Relaxed structures: Cmcm ZrSi2(010) on P-3m1 Ta2C(0001)

3 cells of ZrSi2(010) on 5 of Ta2C(0001), with [101] along [1-100]; the film is strained by +3.5% and −0.5% in the plane and −0.9% along its normal. The learned potential PET-MAD placed the film on the substrate, for up to three pairs of terminations. DFT then relaxed up to 6 Å on each side of the interface, with the rest of the substrate held and the rest of the film rigid, and the same atoms of each slab alone.

The interface (15 C, 24 Si, 30 Ta and 12 Zr atoms), relaxed in r2SCAN+rVV10:
81
Lattice="0 5.3739 0 -7.7565 -2.6869 0 0 0 40.32" pbc="T T F"
Ta -6.204 -1.787 6.775
Ta -7.755 0.9 6.775
Ta -4.653 0.9 6.775
Ta -1.55 0.9 6.775
Ta -3.101 3.587 6.775
C -7.752 -2.683 8.041
C -6.201 0.004 8.041
C -3.098 0.004 8.041
C -4.649 2.691 8.041
C -1.547 2.691 8.041
Ta -7.752 -0.892 9.287
Ta -4.649 -0.892 9.287
Ta -6.2 1.795 9.287
Ta -3.098 1.795 9.287
Ta -1.546 4.482 9.287
Ta -6.205 -1.791 11.702
Ta -4.654 0.896 11.702
Ta -1.551 0.896 11.702
Ta -3.103 3.583 11.702
Ta 0 3.583 11.702
C -6.205 0 12.955
C -3.103 0 12.955
C 0 0 12.955
C -4.654 2.687 12.955
C -1.551 2.687 12.955
Ta -4.654 -0.896 14.207
Ta -6.205 1.791 14.207
Ta -3.103 1.791 14.207
Ta 0 1.791 14.207
Ta -1.551 4.478 14.207
Ta -7.752 0.9 16.628
Ta -1.555 0.885 16.617
Ta -3.11 3.586 16.63
Ta -6.189 -1.802 16.667
Ta -4.675 0.885 16.665
C -6.199 -0.01 17.907
C -3.091 -0.022 17.855
C -4.665 2.68 17.909
C -1.557 2.704 17.853
C -0.018 5.349 17.852
Ta -3.082 1.792 19.034
Ta -0.032 1.79 19.027
Ta -4.59 -0.898 19.215
Ta -6.278 1.776 19.215
Ta -1.556 4.503 19.214
Si -2.981 3.186 21.239
Si -0.128 3.186 21.239
Si -2.946 0.446 21.273
Si -0.158 0.457 21.267
Si -5.419 0.455 21.381
Si -5.44 3.131 21.387
Zr -1.552 4.495 23.287
Zr -6.732 -0.893 23.456
Zr -4.127 1.793 23.459
Si -4.136 -0.89 24.204
Si -6.723 1.795 24.206
Si -1.551 1.801 24.193
Si -5.428 0.457 25.724
Si -0.257 0.457 25.724
Si -2.843 3.144 25.724
Zr -2.844 0.457 26.509
Zr -5.429 3.144 26.509
Zr -0.258 3.144 26.509
Si -6.722 -0.889 28.631
Si -4.134 -0.887 28.633
Si -6.72 1.8 28.633
Si -4.137 1.798 28.631
Si -1.549 1.8 28.633
Si -1.551 4.485 28.631
Zr -5.432 0.456 30.731
Zr -0.261 0.456 30.731
Zr -2.847 3.143 30.731
Si -2.845 0.455 31.614
Si -5.431 3.141 31.614
Si -0.26 3.141 31.614
Si -6.728 -0.889 33.292
Si -4.142 1.798 33.292
Si -1.557 4.485 33.292
Zr -4.141 -0.889 33.62
Zr -6.727 1.798 33.62
Zr -1.556 1.798 33.62

The strained slab of Cmcm ZrSi2(010) alone (24 Si and 12 Zr atoms), relaxed in r2SCAN+rVV10:
36
Lattice="0 5.3739 0 -7.7565 -2.6869 0 0 0 25.6" pbc="T T F"
Si -5.63 0.294 6.552
Si -2.649 0.304 6.584
Si -5.626 3.314 6.58
Si -2.641 3.325 6.556
Si -0.259 0.459 6.749
Si -0.257 3.161 6.773
Zr -4.136 1.81 8.517
Zr -6.752 -0.874 8.899
Zr -1.521 4.494 8.903
Si -4.136 -0.877 9.482
Si -6.682 1.82 9.51
Si -1.591 1.8 9.511
Si -5.429 0.466 11.075
Si -0.258 0.466 11.075
Si -2.843 3.153 11.075
Zr -2.844 0.467 11.86
Zr -5.43 3.154 11.86
Zr -0.259 3.154 11.86
Si -6.723 -0.879 13.982
Si -4.135 -0.878 13.985
Si -6.72 1.809 13.985
Si -4.137 1.807 13.982
Si -1.549 1.809 13.985
Si -1.552 4.494 13.982
Zr -5.433 0.466 16.083
Zr -0.262 0.466 16.083
Zr -2.847 3.153 16.083
Si -2.846 0.464 16.966
Si -5.431 3.151 16.966
Si -0.26 3.151 16.966
Si -6.728 -0.88 18.644
Si -4.143 1.807 18.644
Si -1.557 4.494 18.644
Zr -4.142 -0.88 18.971
Zr -6.727 1.807 18.971
Zr -1.556 1.807 18.971

The interface (15 C, 24 Si, 30 Ta and 12 Zr atoms), relaxed in r2SCAN+rVV10:
81
Lattice="0 5.3739 0 -7.7565 -2.6869 0 0 0 40.32" pbc="T T F"
Ta -6.204 -1.787 6.531
Ta -7.755 0.9 6.531
Ta -4.653 0.9 6.531
Ta -1.55 0.9 6.531
Ta -3.101 3.587 6.531
C -7.752 -2.683 7.797
C -6.201 0.004 7.797
C -3.098 0.004 7.797
C -4.649 2.691 7.797
C -1.547 2.691 7.797
Ta -7.752 -0.892 9.043
Ta -4.649 -0.892 9.043
Ta -6.2 1.795 9.043
Ta -3.098 1.795 9.043
Ta -1.546 4.482 9.043
Ta -6.205 -1.791 11.459
Ta -4.654 0.896 11.459
Ta -1.551 0.896 11.459
Ta -3.103 3.583 11.459
Ta 0 3.583 11.459
C -6.205 0 12.711
C -3.103 0 12.711
C 0 0 12.711
C -4.654 2.687 12.711
C -1.551 2.687 12.711
Ta -4.654 -0.896 13.963
Ta -6.205 1.791 13.963
Ta -3.103 1.791 13.963
Ta 0 1.791 13.963
Ta -1.551 4.478 13.963
Ta -6.213 -1.792 16.4
Ta -7.748 0.889 16.397
Ta -4.653 0.895 16.406
Ta -1.561 0.888 16.398
Ta -3.094 3.581 16.4
C -6.226 -0.006 17.647
C -7.749 2.673 17.64
C -4.655 2.714 17.597
C -1.562 2.675 17.642
C -3.087 -0.009 17.653
Ta -4.663 -0.86 18.874
Ta -6.157 1.816 18.915
Ta -3.152 1.812 18.916
Ta -0.073 1.776 18.894
Ta -1.48 4.462 18.894
Si -7.29 0.585 20.889
Si -1.988 0.588 20.892
Si -4.632 3.079 20.925
Zr -7.201 -2.182 21.738
Zr -4.638 0.532 21.736
Zr -2.065 3.183 21.742
Si -5.925 -0.826 23.849
Si -3.349 -0.827 23.851
Si -5.931 1.844 23.851
Si -3.346 1.843 23.851
Si -0.755 1.855 23.854
Si -0.756 4.544 23.853
Zr -7.223 0.508 25.991
Zr -2.052 0.508 25.991
Zr -4.637 3.195 25.991
Si -7.221 -2.181 26.774
Si -4.636 0.506 26.774
Si -2.05 3.193 26.774
Si -3.341 -0.835 28.303
Si -5.927 1.852 28.303
Si -0.756 1.852 28.303
Zr -5.928 -0.834 29.087
Zr -3.342 1.853 29.087
Zr -0.756 4.54 29.087
Si -7.22 -2.175 31.232
Si -7.219 0.509 31.231
Si -4.634 0.512 31.232
Si -2.048 0.509 31.231
Si -4.634 3.196 31.231
Si -2.049 3.199 31.232
Zr -3.348 -0.836 33.339
Zr -5.933 1.851 33.339
Zr -0.762 1.851 33.339
Si -5.934 -0.838 33.872
Si -3.348 1.849 33.872
Si -0.763 4.536 33.872

The strained slab of Cmcm ZrSi2(010) alone (24 Si and 12 Zr atoms), relaxed in r2SCAN+rVV10:
36
Lattice="0 5.3739 0 -7.7565 -2.6869 0 0 0 25.92" pbc="T T F"
Si -7.226 0.53 6.7
Si -2.055 0.527 6.701
Si -4.641 3.212 6.7
Zr -7.226 -2.158 7.163
Zr -4.641 0.525 7.163
Zr -2.055 3.214 7.163
Si -5.933 -0.817 9.274
Si -3.347 -0.816 9.275
Si -5.933 1.872 9.274
Si -3.348 1.869 9.273
Si -0.762 1.872 9.275
Si -0.762 4.557 9.273
Zr -7.225 0.528 11.415
Zr -2.054 0.528 11.415
Zr -4.639 3.215 11.415
Si -7.224 -2.161 12.197
Si -4.638 0.526 12.197
Si -2.053 3.213 12.197
Si -3.343 -0.815 13.726
Si -5.929 1.872 13.726
Si -0.758 1.872 13.726
Zr -5.93 -0.814 14.511
Zr -3.344 1.873 14.511
Zr -0.759 4.56 14.511
Si -7.222 -2.154 16.655
Si -7.221 0.529 16.654
Si -4.636 0.532 16.655
Si -2.05 0.529 16.654
Si -4.636 3.216 16.654
Si -2.051 3.22 16.655
Zr -3.35 -0.816 18.762
Zr -5.935 1.871 18.762
Zr -0.764 1.871 18.762
Si -5.936 -0.817 19.295
Si -3.35 1.87 19.295
Si -0.765 4.556 19.295

The interface (15 C, 24 Si, 30 Ta and 12 Zr atoms), relaxed in r2SCAN+rVV10:
81
Lattice="0 5.3739 0 -7.7565 -2.6869 0 0 0 40.96" pbc="T T F"
Ta -6.204 -1.787 6.815
Ta -7.755 0.9 6.815
Ta -4.653 0.9 6.815
Ta -1.55 0.9 6.815
Ta -3.101 3.587 6.815
C -7.752 -2.683 8.081
C -6.201 0.004 8.081
C -3.098 0.004 8.081
C -4.649 2.691 8.081
C -1.547 2.691 8.081
Ta -7.752 -0.892 9.327
Ta -4.649 -0.892 9.327
Ta -6.2 1.795 9.327
Ta -3.098 1.795 9.327
Ta -1.546 4.482 9.327
Ta -6.205 -1.791 11.742
Ta -4.654 0.896 11.742
Ta -1.551 0.896 11.742
Ta -3.103 3.583 11.742
Ta 0 3.583 11.742
C -6.205 0 12.995
C -3.103 0 12.995
C 0 0 12.995
C -4.654 2.687 12.995
C -1.551 2.687 12.995
Ta -4.654 -0.896 14.247
Ta -6.205 1.791 14.247
Ta -3.103 1.791 14.247
Ta 0 1.791 14.247
Ta -1.551 4.478 14.247
Ta -6.211 -1.792 16.703
Ta -4.669 0.913 16.687
Ta -1.548 0.895 16.672
Ta -3.109 3.581 16.664
Ta -0.003 3.605 16.698
C -6.215 0.014 17.93
C -3.115 0.023 17.89
C -4.676 2.684 17.948
C -1.544 2.71 17.903
C -7.745 2.684 17.959
Ta -4.658 -0.875 19.132
Ta -7.753 -0.882 19.15
Ta -3.068 1.844 19.161
Ta -1.614 4.527 19.192
Ta -6.213 1.743 19.281
Si -3.449 3.436 21.209
Si -1.01 0.685 21.316
Zr -6.115 -1.751 21.762
Zr -3.609 0.686 21.768
Zr -0.889 3.376 21.771
Si -6.121 0.933 22.483
Si -7.589 2.387 23.724
Si -2.307 2.115 23.766
Si -4.844 -0.531 23.905
Zr -7.467 -0.413 24.733
Zr -4.895 2.181 24.727
Zr -2.302 -0.532 24.758
Si -6.19 -1.821 26.843
Si -6.187 0.867 26.846
Si -3.604 0.865 26.843
Si -1.016 0.867 26.846
Si -3.602 3.554 26.846
Si -1.019 3.552 26.843
Zr -4.899 -0.477 28.968
Zr -7.485 2.21 28.968
Zr -2.314 2.21 28.968
Si -7.484 -0.478 29.751
Si -2.313 -0.478 29.751
Si -4.898 2.209 29.751
Si -6.192 -1.818 31.294
Si -3.607 0.869 31.294
Si -1.021 3.556 31.294
Zr -6.193 0.866 32.027
Zr -1.022 0.866 32.027
Zr -3.607 3.553 32.027
Si -7.476 -0.489 34.18
Si -4.894 -0.465 34.181
Si -2.305 -0.489 34.18
Si -7.479 2.222 34.181
Si -4.891 2.198 34.18
Si -2.308 2.222 34.181

The strained slab of Cmcm ZrSi2(010) alone (24 Si and 12 Zr atoms), relaxed in r2SCAN+rVV10:
36
Lattice="0 5.3739 0 -7.7565 -2.6869 0 0 0 25.6" pbc="T T F"
Zr -6.226 -1.76 6.606
Zr -3.64 0.926 6.606
Zr -1.055 3.613 6.606
Si -6.226 0.926 6.956
Si -1.055 0.926 6.956
Si -3.64 3.613 6.956
Si -4.932 -0.417 8.645
Si -7.517 2.27 8.645
Si -2.346 2.27 8.645
Zr -7.517 -0.416 9.517
Zr -2.346 -0.416 9.517
Zr -4.932 2.271 9.517
Si -6.224 -1.761 11.625
Si -6.221 0.928 11.627
Si -3.639 0.926 11.625
Si -1.05 0.928 11.627
Si -3.636 3.615 11.627
Si -1.053 3.613 11.625
Zr -4.933 -0.416 13.75
Zr -7.519 2.271 13.75
Zr -2.348 2.271 13.75
Si -7.518 -0.418 14.532
Si -2.347 -0.418 14.532
Si -4.932 2.269 14.532
Si -6.227 -1.758 16.076
Si -3.641 0.929 16.076
Si -1.056 3.616 16.076
Zr -6.227 0.926 16.809
Zr -1.056 0.926 16.809
Zr -3.642 3.613 16.809
Si -7.51 -0.428 18.962
Si -4.928 -0.405 18.962
Si -2.339 -0.428 18.962
Si -7.514 2.282 18.962
Si -4.925 2.259 18.962
Si -2.342 2.282 18.962
